Relaxed structures from a DFT study of W on an outer site of N in free-standing monolayer WSi2N4

They can include metastable forms and reference structures, such as a clean host or a free molecule. Learned potentials proposed many of the starting structures, and made any amorphous part.

A slab (N143Si72W37, charge -1, net moment 4 μB), relaxed in r2SCAN+rVV10:
252
Lattice="17.354 0 0 -8.677 15.029 0 0 0 23" pbc="T T F"
N 10.123 0.834 7.345
N 8.676 3.339 7.34
N 11.57 3.339 7.34
N 7.229 5.845 7.34
N 10.123 5.845 7.337
N 13.017 5.845 7.34
N -2.892 8.35 7.345
N 5.784 8.35 7.345
N 8.676 8.352 7.34
N 11.57 8.351 7.34
N 1.446 0.835 7.382
N 4.333 0.836 7.37
N 7.226 0.835 7.353
N 13.02 0.835 7.353
N 15.913 0.836 7.37
N 0.002 3.335 7.37
N 2.89 3.335 7.37
N 5.781 3.338 7.352
N 14.465 3.338 7.352
N -1.444 5.841 7.353
N 1.446 5.839 7.36
N 4.336 5.841 7.353
N 0 8.348 7.351
N 2.892 8.348 7.351
N -4.341 10.858 7.353
N -1.448 10.856 7.351
N 1.446 10.855 7.351
N 4.34 10.856 7.351
N 7.233 10.858 7.353
N 10.123 10.859 7.352
N -5.788 13.364 7.37
N -2.898 13.363 7.36
N -0.002 13.36 7.351
N 2.894 13.36 7.351
N 5.79 13.363 7.36
N 8.68 13.364 7.37
Si 8.676 1.67 7.845
Si 11.57 1.67 7.845
Si 7.229 4.174 7.843
Si 10.123 4.174 7.838
Si 13.017 4.174 7.843
Si -2.891 6.679 7.845
Si 5.783 6.679 7.845
Si 8.676 6.68 7.838
Si 11.57 6.68 7.838
Si -4.339 9.186 7.845
Si -1.446 9.185 7.849
Si 4.338 9.185 7.849
Si 7.231 9.186 7.845
Si 10.123 9.186 7.843
Si 1.446 14.194 7.849
Si 0.002 1.669 7.885
Si 2.89 1.669 7.885
Si 5.781 1.67 7.86
Si 14.465 1.67 7.86
Si -1.444 4.172 7.86
Si 1.446 4.171 7.872
Si 4.336 4.172 7.86
Si 0.001 6.677 7.855
Si 2.891 6.677 7.855
Si 1.446 9.184 7.851
Si -5.787 11.693 7.86
Si -2.895 11.692 7.855
Si -0.001 11.69 7.851
Si 2.893 11.69 7.851
Si 5.787 11.692 7.855
Si 8.679 11.693 7.86
Si -7.231 14.197 7.885
Si -4.343 14.197 7.872
Si -1.449 14.195 7.855
Si 4.341 14.195 7.855
Si 7.235 14.197 7.872
N 0.004 1.668 9.616
N 2.888 1.668 9.616
N 5.779 1.671 9.59
N 8.677 1.669 9.575
N 11.57 1.669 9.575
N 14.468 1.671 9.59
N -1.444 4.169 9.59
N 1.446 4.168 9.601
N 4.336 4.169 9.59
N 7.231 4.175 9.572
N 10.123 4.175 9.568
N 13.015 4.175 9.572
N -2.891 6.68 9.574
N 0.001 6.678 9.585
N 2.891 6.678 9.585
N 5.783 6.68 9.574
N 8.677 6.68 9.568
N 11.569 6.68 9.568
N -4.338 9.186 9.574
N -1.446 9.185 9.58
N 1.446 9.184 9.582
N 4.338 9.185 9.58
N 7.23 9.186 9.574
N 10.123 9.185 9.572
N -5.789 11.694 9.59
N -2.894 11.692 9.585
N -0.001 11.69 9.582
N 2.893 11.69 9.582
N 5.786 11.691 9.585
N 8.681 11.694 9.59
N -7.231 14.2 9.616
N -4.345 14.198 9.601
N -1.449 14.195 9.585
N 1.446 14.194 9.58
N 4.341 14.195 9.585
N 7.237 14.198 9.601
W 5.785 0.002 10.842
W 8.677 0.001 10.831
W 11.569 0.001 10.831
W 14.461 0.002 10.842
W 7.233 2.507 10.827
W 10.123 2.506 10.822
W 13.013 2.507 10.827
W -0.001 5.009 10.842
W 2.893 5.009 10.842
W 5.788 5.011 10.827
W 8.678 5.011 10.819
W 11.568 5.011 10.819
W 14.458 5.011 10.827
W -4.34 7.514 10.822
W -1.447 7.515 10.831
W 1.446 7.514 10.836
W 4.339 7.515 10.831
W 7.232 7.514 10.822
W 10.123 7.513 10.819
W -2.893 10.019 10.831
W 0 10.02 10.833
W 2.892 10.02 10.833
W 5.785 10.019 10.831
W 8.678 10.017 10.827
W 11.568 10.017 10.827
W -4.34 12.524 10.842
W -1.447 12.525 10.836
W 1.446 12.525 10.833
W 4.339 12.525 10.836
W 7.232 12.524 10.842
W 0.003 0.002 10.874
W 2.889 0.002 10.874
W -1.443 2.504 10.856
W 1.446 2.502 10.874
W 4.335 2.504 10.856
W -7.231 12.528 10.856
N 0.005 1.667 12.139
N 2.887 1.667 12.14
N 5.801 1.677 12.084
N 8.682 1.674 12.075
N 11.564 1.674 12.075
N 14.445 1.677 12.084
N -1.46 4.187 12.084
N 1.446 4.186 12.098
N 4.352 4.187 12.084
N 7.238 4.179 12.074
N 10.123 4.177 12.07
N 13.008 4.179 12.074
N -2.899 6.682 12.075
N -0.003 6.684 12.086
N 2.895 6.684 12.086
N 5.791 6.682 12.075
N 8.679 6.679 12.07
N 11.567 6.679 12.07
N -4.34 9.178 12.075
N -1.447 9.184 12.082
N 1.446 9.186 12.084
N 4.339 9.184 12.082
N 7.232 9.178 12.075
N 10.123 9.177 12.074
N -5.782 11.672 12.084
N -2.891 11.685 12.086
N 0.001 11.689 12.084
N 2.891 11.689 12.084
N 5.783 11.685 12.086
N 8.674 11.672 12.084
N -7.231 14.2 12.138
N -4.329 14.189 12.098
N -1.442 14.195 12.086
N 1.446 14.196 12.082
N 4.334 14.195 12.086
N 7.222 14.189 12.098
Si 5.81 1.673 13.819
Si 8.685 1.672 13.809
Si 11.561 1.672 13.809
Si 14.436 1.673 13.819
Si -1.462 4.195 13.818
Si 1.446 4.182 13.839
Si 4.354 4.196 13.819
Si 7.237 4.179 13.808
Si 10.123 4.177 13.803
Si 13.009 4.179 13.808
Si -2.898 6.686 13.809
Si -0.002 6.684 13.822
Si 2.894 6.684 13.822
Si 5.79 6.686 13.809
Si 8.679 6.679 13.803
Si 11.567 6.679 13.803
Si -4.336 9.177 13.809
Si -1.446 9.185 13.816
Si 1.446 9.186 13.818
Si 4.338 9.185 13.816
Si 7.228 9.177 13.809
Si 10.123 9.177 13.808
Si -5.775 11.666 13.819
Si -2.89 11.686 13.822
Si 0.001 11.689 13.818
Si 2.891 11.689 13.818
Si 5.783 11.686 13.822
Si 8.667 11.666 13.818
Si -4.333 14.191 13.839
Si -1.442 14.194 13.822
Si 1.446 14.194 13.816
Si 4.334 14.194 13.822
Si 7.225 14.191 13.838
Si 0.013 1.663 13.921
Si 2.879 1.663 13.922
Si -7.231 14.208 13.919
N 4.414 0.828 14.316
N 7.257 0.837 14.312
N 10.123 0.835 14.308
N 12.989 0.837 14.312
N 15.833 0.828 14.316
N 5.802 3.35 14.308
N 8.683 3.343 14.303
N 11.563 3.343 14.303
N 14.445 3.35 14.308
N -0.031 3.409 14.315
N 2.924 3.41 14.316
N 7.237 5.849 14.303
N 10.123 5.845 14.301
N 13.01 5.849 14.303
N -1.461 5.867 14.312
N 1.446 5.866 14.319
N 4.353 5.868 14.312
N -2.893 8.35 14.308
N 5.785 8.35 14.308
N 8.677 8.343 14.303
N 11.57 8.343 14.303
N -0.001 8.356 14.314
N 2.893 8.356 14.314
N -4.326 10.831 14.312
N 7.219 10.831 14.311
N 10.123 10.835 14.308
N -1.442 10.851 14.314
N 1.446 10.855 14.314
N 4.334 10.851 14.314
N -5.741 13.298 14.316
N -2.875 13.349 14.319
N 5.767 13.349 14.319
N 8.633 13.298 14.316
N 0.005 13.357 14.314
N 2.887 13.357 14.314
W 1.445 0.833 15.663

A slab (N143Si72W37, charge -1, net moment 2 μB), relaxed in HSE06:
252
Lattice="17.3367 0 0 -8.6683 15.014 0 0 0 23" pbc="T T F"
N 1.445 0.834 7.406
N 4.328 0.835 7.391
N 7.219 0.835 7.371
N 10.113 0.833 7.363
N 13.007 0.835 7.372
N 15.898 0.835 7.391
N 0.002 3.33 7.391
N 2.887 3.33 7.391
N 5.775 3.335 7.371
N 8.667 3.335 7.358
N 11.559 3.335 7.359
N 14.451 3.334 7.371
N -1.443 5.834 7.371
N 1.445 5.832 7.379
N 4.332 5.834 7.371
N 7.222 5.838 7.358
N 10.113 5.839 7.355
N 13.004 5.838 7.358
N -2.889 8.342 7.363
N 0 8.339 7.369
N 2.889 8.339 7.369
N 5.778 8.342 7.362
N 8.668 8.343 7.358
N 11.558 8.343 7.358
N -4.337 10.848 7.371
N -1.447 10.845 7.369
N 1.445 10.844 7.37
N 4.336 10.845 7.369
N 7.226 10.848 7.371
N 10.113 10.848 7.37
N -2.896 13.349 7.379
N -0.002 13.347 7.369
N 2.892 13.347 7.37
N 5.785 13.349 7.379
N -5.783 13.351 7.391
N 8.672 13.351 7.391
Si 0.002 1.667 7.909
Si 2.887 1.667 7.908
Si 5.774 1.668 7.88
Si 8.667 1.668 7.863
Si 11.559 1.668 7.863
Si 14.452 1.668 7.88
Si -1.443 4.167 7.88
Si 1.445 4.165 7.893
Si 4.332 4.167 7.88
Si 7.222 4.17 7.861
Si 10.113 4.17 7.856
Si 13.004 4.17 7.861
Si -2.888 6.672 7.863
Si 0.001 6.67 7.873
Si 2.889 6.669 7.873
Si 5.778 6.672 7.863
Si 8.668 6.673 7.856
Si 11.558 6.673 7.856
Si -4.334 9.177 7.863
Si -1.445 9.175 7.867
Si 1.445 9.174 7.87
Si 4.334 9.175 7.867
Si 7.224 9.177 7.863
Si 10.113 9.177 7.861
Si -5.781 11.681 7.879
Si -2.892 11.68 7.873
Si -0.001 11.678 7.87
Si 2.89 11.678 7.87
Si 5.781 11.68 7.873
Si 8.67 11.681 7.879
Si -7.224 14.183 7.908
Si -4.339 14.183 7.892
Si -1.448 14.181 7.873
Si 1.445 14.18 7.868
Si 4.337 14.181 7.874
Si 7.228 14.183 7.893
N 0.006 1.665 9.64
N 2.884 1.665 9.64
N 5.772 1.669 9.609
N 8.668 1.667 9.592
N 11.558 1.667 9.593
N 14.454 1.669 9.609
N -1.442 4.164 9.609
N 1.445 4.162 9.622
N 4.331 4.164 9.609
N 7.223 4.171 9.59
N 10.113 4.17 9.586
N 13.002 4.171 9.59
N -2.888 6.673 9.592
N 0.001 6.671 9.603
N 2.888 6.671 9.603
N 5.777 6.673 9.592
N 8.668 6.673 9.585
N 11.558 6.673 9.586
N -4.333 9.176 9.592
N -1.444 9.176 9.597
N 1.445 9.175 9.6
N 4.333 9.176 9.597
N 7.222 9.176 9.592
N 10.113 9.175 9.59
N -5.783 11.683 9.608
N -2.891 11.68 9.603
N -0.001 11.678 9.6
N 2.89 11.678 9.6
N 5.78 11.68 9.602
N 8.673 11.683 9.608
N -7.224 14.187 9.639
N -4.342 14.184 9.621
N -1.447 14.18 9.603
N 1.445 14.179 9.597
N 4.336 14.18 9.603
N 7.231 14.185 9.621
W 8.669 0.001 10.84
W 11.557 0.001 10.84
W 7.226 2.505 10.836
W 10.113 2.504 10.831
W 13 2.505 10.836
W 5.782 5.005 10.836
W 8.669 5.005 10.829
W 11.556 5.005 10.829
W 14.444 5.005 10.836
W -4.335 7.506 10.831
W -1.445 7.507 10.84
W 1.445 7.507 10.845
W 4.335 7.507 10.839
W 7.225 7.506 10.831
W 10.113 7.506 10.828
W -2.89 10.009 10.84
W 0 10.009 10.842
W 2.89 10.009 10.842
W 5.779 10.009 10.839
W 8.669 10.007 10.835
W 11.557 10.007 10.835
W -1.445 12.512 10.845
W 1.445 12.512 10.842
W 4.335 12.512 10.845
W 0.004 0.002 10.89
W 2.886 0.002 10.89
W 5.779 0.001 10.851
W 14.447 0.001 10.852
W -1.441 2.5 10.869
W 1.445 2.498 10.89
W 4.33 2.5 10.869
W -0.001 5.004 10.852
W 2.891 5.004 10.852
W -7.224 12.516 10.868
W -4.335 12.511 10.851
W 7.225 12.511 10.851
N 5.797 1.675 12.084
N 8.673 1.672 12.076
N 11.553 1.672 12.076
N 14.429 1.675 12.085
N -1.459 4.183 12.085
N 1.445 4.185 12.098
N 4.349 4.183 12.084
N 7.231 4.175 12.074
N 10.113 4.173 12.071
N 12.995 4.175 12.075
N -2.896 6.675 12.076
N -0.003 6.677 12.087
N 2.893 6.677 12.087
N 5.785 6.675 12.076
N 8.67 6.672 12.071
N 11.556 6.672 12.071
N -4.335 9.169 12.076
N -1.446 9.175 12.082
N 1.445 9.176 12.085
N 4.335 9.175 12.082
N 7.225 9.169 12.075
N 10.113 9.167 12.074
N -5.776 11.659 12.084
N -2.887 11.673 12.087
N 0.001 11.677 12.085
N 2.888 11.677 12.085
N 5.777 11.673 12.087
N 8.665 11.659 12.084
N -7.223 14.186 12.15
N -4.322 14.173 12.098
N -1.44 14.181 12.087
N 1.445 14.181 12.082
N 4.329 14.18 12.087
N 7.212 14.173 12.098
N 0.006 1.665 12.151
N 2.884 1.665 12.15
Si 5.802 1.67 13.817
Si 8.676 1.67 13.809
Si 11.55 1.67 13.809
Si 14.423 1.67 13.818
Si -1.458 4.19 13.818
Si 1.445 4.179 13.837
Si 4.347 4.19 13.818
Si 7.229 4.174 13.808
Si 10.113 4.173 13.803
Si 12.997 4.174 13.808
Si -2.895 6.679 13.809
Si -0.002 6.677 13.822
Si 2.891 6.676 13.822
Si 5.784 6.679 13.809
Si 8.67 6.672 13.803
Si 11.556 6.672 13.803
Si -4.332 9.168 13.809
Si -1.444 9.176 13.815
Si 1.445 9.176 13.818
Si 4.334 9.176 13.815
Si 7.221 9.168 13.808
Si 10.113 9.169 13.807
Si -5.769 11.656 13.817
Si -2.887 11.674 13.822
Si 0.001 11.677 13.818
Si 2.889 11.677 13.818
Si 5.777 11.674 13.822
Si 8.658 11.657 13.817
Si -4.327 14.176 13.836
Si -1.441 14.18 13.822
Si 1.445 14.179 13.816
Si 4.33 14.18 13.822
Si 7.216 14.176 13.837
Si 0.014 1.66 13.941
Si 2.876 1.66 13.94
Si -7.223 14.196 13.939
N 4.41 0.824 14.313
N 7.249 0.835 14.313
N 10.113 0.834 14.309
N 12.976 0.835 14.313
N 15.816 0.824 14.313
N 5.795 3.345 14.308
N 8.674 3.34 14.304
N 11.552 3.34 14.304
N 14.431 3.346 14.308
N -0.029 3.407 14.313
N 2.918 3.407 14.313
N 7.229 5.842 14.303
N 10.113 5.839 14.301
N 12.997 5.842 14.303
N -1.459 5.861 14.313
N 1.445 5.861 14.32
N 4.348 5.86 14.313
N -2.89 8.341 14.309
N -0.001 8.347 14.315
N 2.89 8.347 14.315
N 5.779 8.341 14.308
N 8.668 8.335 14.303
N 11.558 8.335 14.303
N -4.322 10.82 14.313
N -1.44 10.84 14.315
N 1.445 10.843 14.315
N 4.329 10.84 14.315
N 7.212 10.821 14.312
N 10.113 10.825 14.307
N -5.732 13.285 14.313
N -2.871 13.335 14.32
N 0.005 13.343 14.315
N 2.884 13.343 14.315
N 5.76 13.335 14.32
N 8.622 13.286 14.313
W 1.445 0.833 15.645

A slab (N143Si72W37, charge -1, net moment 4 μB), relaxed in HSE06:
252
Lattice="17.3367 0 0 -8.6683 15.014 0 0 0 23" pbc="T T F"
N 10.113 0.833 7.35
N 8.667 3.335 7.345
N 11.559 3.335 7.345
N 7.222 5.838 7.345
N 10.113 5.839 7.341
N 13.004 5.838 7.345
N -2.889 8.342 7.349
N 5.778 8.342 7.349
N 8.668 8.343 7.344
N 11.558 8.343 7.344
N 1.445 0.834 7.388
N 4.328 0.835 7.375
N 7.219 0.834 7.357
N 13.007 0.834 7.358
N 15.898 0.835 7.375
N 0.002 3.331 7.375
N 2.887 3.331 7.375
N 5.775 3.334 7.357
N 14.451 3.334 7.357
N -1.443 5.835 7.357
N 1.445 5.832 7.365
N 4.332 5.835 7.357
N 0 8.339 7.356
N 2.889 8.339 7.356
N -4.337 10.847 7.357
N -1.447 10.845 7.356
N 1.445 10.844 7.356
N 4.336 10.845 7.356
N 7.226 10.847 7.357
N 10.113 10.847 7.356
N -2.895 13.349 7.365
N -0.002 13.347 7.356
N 2.892 13.347 7.356
N 5.784 13.349 7.365
N -5.783 13.35 7.375
N 8.672 13.35 7.375
Si 8.667 1.668 7.85
Si 11.559 1.668 7.85
Si 7.222 4.17 7.847
Si 10.113 4.17 7.842
Si 13.004 4.17 7.847
Si -2.888 6.672 7.849
Si 5.778 6.672 7.849
Si 8.668 6.673 7.842
Si 11.558 6.673 7.842
Si -4.334 9.177 7.849
Si 7.224 9.177 7.849
Si 10.113 9.177 7.847
Si 0.002 1.667 7.891
Si 2.887 1.667 7.891
Si 5.775 1.668 7.866
Si 14.451 1.668 7.866
Si -1.443 4.167 7.866
Si 1.445 4.166 7.878
Si 4.332 4.167 7.865
Si 0.001 6.67 7.86
Si 2.889 6.67 7.86
Si -1.445 9.175 7.854
Si 1.445 9.174 7.856
Si 4.334 9.175 7.854
Si -5.781 11.681 7.865
Si -2.892 11.68 7.86
Si -0.001 11.678 7.857
Si 2.89 11.678 7.857
Si 5.781 11.68 7.86
Si 8.67 11.681 7.865
Si -7.224 14.182 7.89
Si -4.338 14.182 7.877
Si -1.448 14.181 7.86
Si 1.445 14.18 7.854
Si 4.337 14.181 7.86
Si 7.228 14.182 7.877
N 0.005 1.665 9.622
N 2.884 1.666 9.622
N 5.772 1.669 9.595
N 8.668 1.667 9.579
N 11.558 1.667 9.579
N 14.454 1.669 9.595
N -1.442 4.164 9.595
N 1.445 4.163 9.606
N 4.332 4.165 9.595
N 7.223 4.17 9.576
N 10.113 4.17 9.572
N 13.002 4.17 9.576
N -2.888 6.673 9.579
N 0.001 6.671 9.589
N 2.888 6.671 9.589
N 5.777 6.673 9.578
N 8.668 6.673 9.572
N 11.558 6.673 9.572
N -4.333 9.176 9.578
N -1.444 9.176 9.584
N 1.445 9.175 9.586
N 4.333 9.176 9.584
N 7.222 9.176 9.578
N 10.113 9.175 9.576
N -5.783 11.683 9.594
N -2.891 11.68 9.589
N -0.001 11.678 9.587
N 2.89 11.678 9.587
N 5.78 11.68 9.589
N 8.672 11.683 9.594
N -7.224 14.186 9.621
N -4.341 14.184 9.606
N -1.447 14.18 9.589
N 1.445 14.179 9.584
N 4.337 14.18 9.59
N 7.23 14.184 9.606
W 5.779 0.001 10.838
W 8.668 0.001 10.827
W 11.557 0.001 10.827
W 14.447 0.001 10.839
W 7.226 2.505 10.822
W 10.113 2.504 10.818
W 13 2.505 10.823
W -0.001 5.004 10.838
W 2.891 5.004 10.838
W 5.782 5.005 10.822
W 8.669 5.005 10.815
W 11.556 5.005 10.815
W 14.444 5.005 10.822
W -4.335 7.506 10.817
W -1.445 7.507 10.826
W 1.445 7.506 10.831
W 4.335 7.507 10.826
W 7.225 7.506 10.817
W 10.113 7.506 10.815
W -2.89 10.009 10.826
W 0 10.009 10.828
W 2.89 10.009 10.828
W 5.779 10.009 10.826
W 8.669 10.006 10.822
W 11.557 10.006 10.822
W -4.335 12.511 10.838
W -1.445 12.512 10.831
W 1.445 12.512 10.829
W 4.335 12.512 10.831
W 7.225 12.511 10.838
W 0.003 0.002 10.871
W 2.886 0.002 10.871
W -1.442 2.501 10.853
W 1.445 2.499 10.872
W 4.331 2.501 10.853
W -7.224 12.515 10.852
N 0.005 1.665 12.128
N 2.885 1.665 12.128
N 5.796 1.675 12.072
N 8.673 1.672 12.062
N 11.553 1.672 12.063
N 14.43 1.675 12.072
N -1.459 4.182 12.072
N 1.445 4.182 12.086
N 4.348 4.182 12.072
N 7.231 4.175 12.061
N 10.113 4.173 12.057
N 12.995 4.175 12.061
N -2.896 6.675 12.062
N -0.003 6.677 12.073
N 2.892 6.677 12.073
N 5.785 6.675 12.062
N 8.67 6.672 12.057
N 11.556 6.672 12.057
N -4.335 9.169 12.062
N -1.446 9.175 12.069
N 1.445 9.176 12.071
N 4.335 9.175 12.069
N 7.225 9.169 12.062
N 10.113 9.167 12.06
N -5.776 11.659 12.071
N -2.888 11.673 12.073
N 0.001 11.677 12.071
N 2.889 11.677 12.071
N 5.777 11.673 12.073
N 8.665 11.659 12.071
N -7.223 14.185 12.127
N -4.325 14.174 12.085
N -1.44 14.18 12.074
N 1.445 14.181 12.069
N 4.329 14.18 12.074
N 7.214 14.174 12.086
Si 5.804 1.671 13.805
Si 8.677 1.67 13.796
Si 11.549 1.67 13.796
Si 14.421 1.671 13.806
Si -1.46 4.191 13.805
Si 1.445 4.176 13.826
Si 4.35 4.191 13.805
Si 7.23 4.174 13.794
Si 10.113 4.173 13.79
Si 12.996 4.174 13.795
Si -2.895 6.679 13.795
Si -0.002 6.676 13.809
Si 2.891 6.676 13.809
Si 5.784 6.679 13.795
Si 8.67 6.672 13.789
Si 11.556 6.672 13.789
Si -4.331 9.167 13.795
Si -1.444 9.176 13.802
Si 1.445 9.176 13.805
Si 4.334 9.176 13.802
Si 7.221 9.167 13.795
Si 10.113 9.168 13.794
Si -5.769 11.654 13.805
Si -2.888 11.674 13.809
Si 0.001 11.677 13.805
Si 2.889 11.677 13.805
Si 5.777 11.674 13.809
Si 8.658 11.654 13.805
Si -4.33 14.177 13.826
Si -1.441 14.18 13.809
Si 1.445 14.179 13.803
Si 4.33 14.18 13.809
Si 7.219 14.178 13.826
Si 0.01 1.663 13.91
Si 2.879 1.662 13.91
Si -7.223 14.191 13.908
N 4.41 0.827 14.304
N 7.25 0.835 14.299
N 10.113 0.834 14.295
N 12.976 0.835 14.299
N 15.816 0.828 14.304
N 5.796 3.346 14.294
N 8.674 3.34 14.289
N 11.552 3.34 14.29
N 14.43 3.346 14.295
N -0.033 3.406 14.304
N 2.922 3.405 14.304
N 7.229 5.842 14.289
N 10.113 5.839 14.287
N 12.997 5.843 14.289
N -1.459 5.861 14.299
N 1.445 5.859 14.306
N 4.349 5.861 14.299
N -2.889 8.341 14.295
N -0.001 8.347 14.301
N 2.89 8.347 14.301
N 5.779 8.341 14.295
N 8.668 8.334 14.289
N 11.558 8.334 14.289
N -4.322 10.819 14.299
N -1.44 10.84 14.301
N 1.445 10.843 14.301
N 4.33 10.84 14.301
N 7.211 10.82 14.298
N 10.113 10.824 14.294
N -5.735 13.283 14.304
N -2.872 13.336 14.306
N 0.005 13.343 14.301
N 2.884 13.343 14.301
N 5.762 13.336 14.306
N 8.625 13.284 14.305
W 1.444 0.832 15.659

A slab (N143Si72W37, charge -2, net moment 1 μB), relaxed in r2SCAN+rVV10:
252
Lattice="17.354 0 0 -8.677 15.029 0 0 0 23" pbc="T T F"
N 10.122 0.834 7.346
N 8.673 3.338 7.34
N 11.569 3.338 7.338
N 7.227 5.843 7.34
N 10.121 5.844 7.333
N 13.017 5.844 7.336
N 5.783 8.35 7.346
N -2.891 8.351 7.341
N 8.675 8.351 7.338
N 11.569 8.352 7.336
N 1.445 0.835 7.4
N 4.329 0.837 7.382
N 7.224 0.835 7.356
N 13.021 0.836 7.357
N 15.916 0.837 7.383
N 0.003 3.332 7.38
N 2.889 3.332 7.381
N 5.779 3.337 7.356
N 14.465 3.337 7.354
N -1.443 5.84 7.352
N 1.446 5.836 7.364
N 4.335 5.839 7.356
N 0.001 8.347 7.351
N 2.892 8.347 7.353
N -4.342 10.86 7.353
N -1.448 10.857 7.352
N 1.447 10.855 7.353
N 4.342 10.857 7.355
N 7.234 10.86 7.357
N 10.122 10.86 7.355
N -5.79 13.366 7.381
N -2.9 13.364 7.365
N -0.003 13.361 7.353
N 2.896 13.361 7.355
N 5.793 13.365 7.369
N 8.682 13.366 7.383
Si 10.122 4.173 7.842
Si 13.017 4.173 7.847
Si -2.891 6.679 7.848
Si 8.675 6.68 7.842
Si 11.569 6.68 7.84
Si -4.339 9.187 7.848
Si 10.122 9.187 7.848
Si 0.003 1.669 7.912
Si 2.888 1.668 7.913
Si 5.778 1.669 7.876
Si 8.674 1.669 7.853
Si 11.571 1.669 7.852
Si 14.467 1.67 7.875
Si -1.444 4.17 7.872
Si 1.446 4.168 7.891
Si 4.334 4.169 7.875
Si 7.227 4.173 7.851
Si 0.001 6.676 7.863
Si 2.891 6.675 7.865
Si 5.782 6.678 7.853
Si -1.446 9.185 7.855
Si 1.447 9.184 7.86
Si 4.339 9.185 7.858
Si 7.231 9.187 7.853
Si -5.788 11.695 7.873
Si -2.896 11.693 7.864
Si -0.001 11.691 7.86
Si 2.895 11.691 7.861
Si 5.789 11.694 7.868
Si 8.68 11.695 7.876
Si -7.231 14.198 7.913
Si -4.345 14.198 7.891
Si -1.451 14.196 7.866
Si 1.447 14.195 7.858
Si 4.344 14.196 7.868
Si 7.238 14.199 7.895
N 0.007 1.668 9.64
N 2.884 1.666 9.64
N 5.775 1.67 9.601
N 8.675 1.667 9.579
N 11.569 1.667 9.579
N 14.47 1.67 9.601
N -1.444 4.169 9.596
N 1.445 4.165 9.615
N 4.334 4.166 9.601
N 7.228 4.173 9.577
N 10.12 4.173 9.569
N 13.013 4.174 9.573
N -2.892 6.682 9.574
N 0.001 6.679 9.589
N 2.891 6.678 9.591
N 5.782 6.68 9.579
N 8.674 6.679 9.569
N 11.567 6.679 9.566
N -4.337 9.185 9.574
N -1.445 9.186 9.582
N 1.447 9.185 9.587
N 4.338 9.186 9.585
N 7.229 9.186 9.579
N 10.121 9.183 9.573
N -5.789 11.695 9.598
N -2.893 11.691 9.59
N 0 11.69 9.587
N 2.895 11.691 9.589
N 5.788 11.694 9.595
N 8.682 11.697 9.601
N -7.23 14.203 9.64
N -4.347 14.199 9.616
N -1.449 14.194 9.592
N 1.447 14.193 9.585
N 4.344 14.195 9.594
N 7.243 14.202 9.62
W 8.677 0 10.837
W 11.57 0.001 10.838
W 7.231 2.506 10.834
W 10.122 2.505 10.825
W 13.013 2.508 10.831
W -0.003 5.011 10.849
W 5.785 5.009 10.834
W 8.676 5.009 10.822
W 11.566 5.01 10.82
W 14.455 5.012 10.826
W -1.448 7.515 10.834
W 1.446 7.515 10.842
W 4.339 7.515 10.837
W 7.23 7.514 10.826
W 10.121 7.512 10.82
W 13.013 7.513 10.821
W -2.893 10.018 10.834
W 0 10.02 10.838
W 2.893 10.02 10.839
W 5.786 10.02 10.838
W 8.678 10.017 10.832
W 11.568 10.014 10.827
W -1.446 12.524 10.843
W 1.447 12.525 10.839
W 4.341 12.526 10.845
W 0.008 0.007 10.907
W 2.888 0.002 10.902
W 5.784 0.001 10.854
W 14.465 0.003 10.856
W -1.441 2.504 10.874
W 1.443 2.5 10.904
W 4.331 2.501 10.875
W 2.893 5.009 10.852
W -7.229 12.531 10.874
W -4.34 12.523 10.851
W 7.235 12.526 10.856
N 5.804 1.676 12.094
N 8.682 1.674 12.08
N 11.562 1.676 12.079
N 14.44 1.68 12.093
N -1.47 4.197 12.084
N 1.446 4.196 12.107
N 4.352 4.188 12.094
N 7.237 4.179 12.079
N 10.121 4.177 12.072
N 13.004 4.181 12.074
N -2.903 6.684 12.075
N -0.005 6.686 12.092
N 2.896 6.687 12.093
N 5.79 6.682 12.08
N 8.678 6.677 12.072
N 11.565 6.677 12.069
N -4.341 9.174 12.075
N -1.448 9.184 12.085
N 1.446 9.187 12.09
N 4.34 9.185 12.088
N 7.232 9.176 12.08
N 10.123 9.172 12.075
N -5.779 11.658 12.085
N -2.889 11.682 12.093
N 0.002 11.688 12.09
N 2.892 11.689 12.091
N 5.784 11.685 12.096
N 8.676 11.667 12.094
N -4.322 14.185 12.111
N -1.438 14.194 12.094
N 1.447 14.195 12.088
N 4.334 14.196 12.096
N 7.223 14.189 12.116
N -0.001 1.676 12.18
N 2.886 1.665 12.172
N -7.225 14.197 12.173
Si 5.8 1.667 13.831
Si 8.682 1.67 13.814
Si 11.561 1.672 13.813
Si 14.439 1.675 13.83
Si -1.466 4.211 13.818
Si 4.339 4.185 13.831
Si 7.23 4.175 13.813
Si 10.12 4.176 13.804
Si 13.008 4.18 13.809
Si -2.901 6.69 13.809
Si -0.002 6.684 13.829
Si 2.894 6.684 13.83
Si 5.787 6.683 13.814
Si 8.676 6.677 13.805
Si 11.565 6.677 13.802
Si -4.334 9.172 13.809
Si -1.445 9.185 13.82
Si 1.448 9.187 13.824
Si 4.34 9.188 13.822
Si 7.229 9.177 13.814
Si 10.123 9.175 13.809
Si -5.766 11.654 13.82
Si -2.89 11.684 13.83
Si 0.003 11.689 13.825
Si 2.896 11.691 13.826
Si 5.791 11.692 13.834
Si 8.675 11.672 13.832
Si -1.442 14.193 13.831
Si 1.45 14.194 13.822
Si 4.344 14.197 13.834
Si 1.441 4.185 13.852
Si -4.336 14.185 13.86
Si 7.248 14.202 13.862
Si 2.842 1.625 13.992
Si 0.023 1.683 14.029
Si -7.196 14.236 14.003
N 4.421 0.818 14.331
N 7.259 0.835 14.32
N 10.122 0.836 14.315
N 12.983 0.84 14.321
N 15.813 0.829 14.334
N 5.798 3.348 14.316
N 8.681 3.343 14.308
N 11.56 3.345 14.307
N 2.913 3.409 14.324
N 14.44 3.359 14.31
N -0.044 3.462 14.31
N 7.235 5.847 14.309
N 10.121 5.843 14.303
N -1.469 5.883 14.317
N 1.448 5.878 14.329
N 4.352 5.866 14.32
N 13.006 5.851 14.304
N -2.892 8.35 14.312
N 5.785 8.348 14.315
N 8.677 8.339 14.307
N 11.57 8.338 14.305
N 0 8.359 14.321
N 2.896 8.36 14.322
N -4.317 10.815 14.317
N -1.438 10.849 14.322
N 7.222 10.827 14.321
N 10.128 10.824 14.312
N 1.449 10.856 14.323
N 4.337 10.853 14.324
N -5.711 13.26 14.314
N -2.864 13.343 14.331
N 8.639 13.289 14.332
N 0.01 13.356 14.323
N 2.891 13.359 14.324
N 5.773 13.351 14.332
W 1.389 0.816 15.667
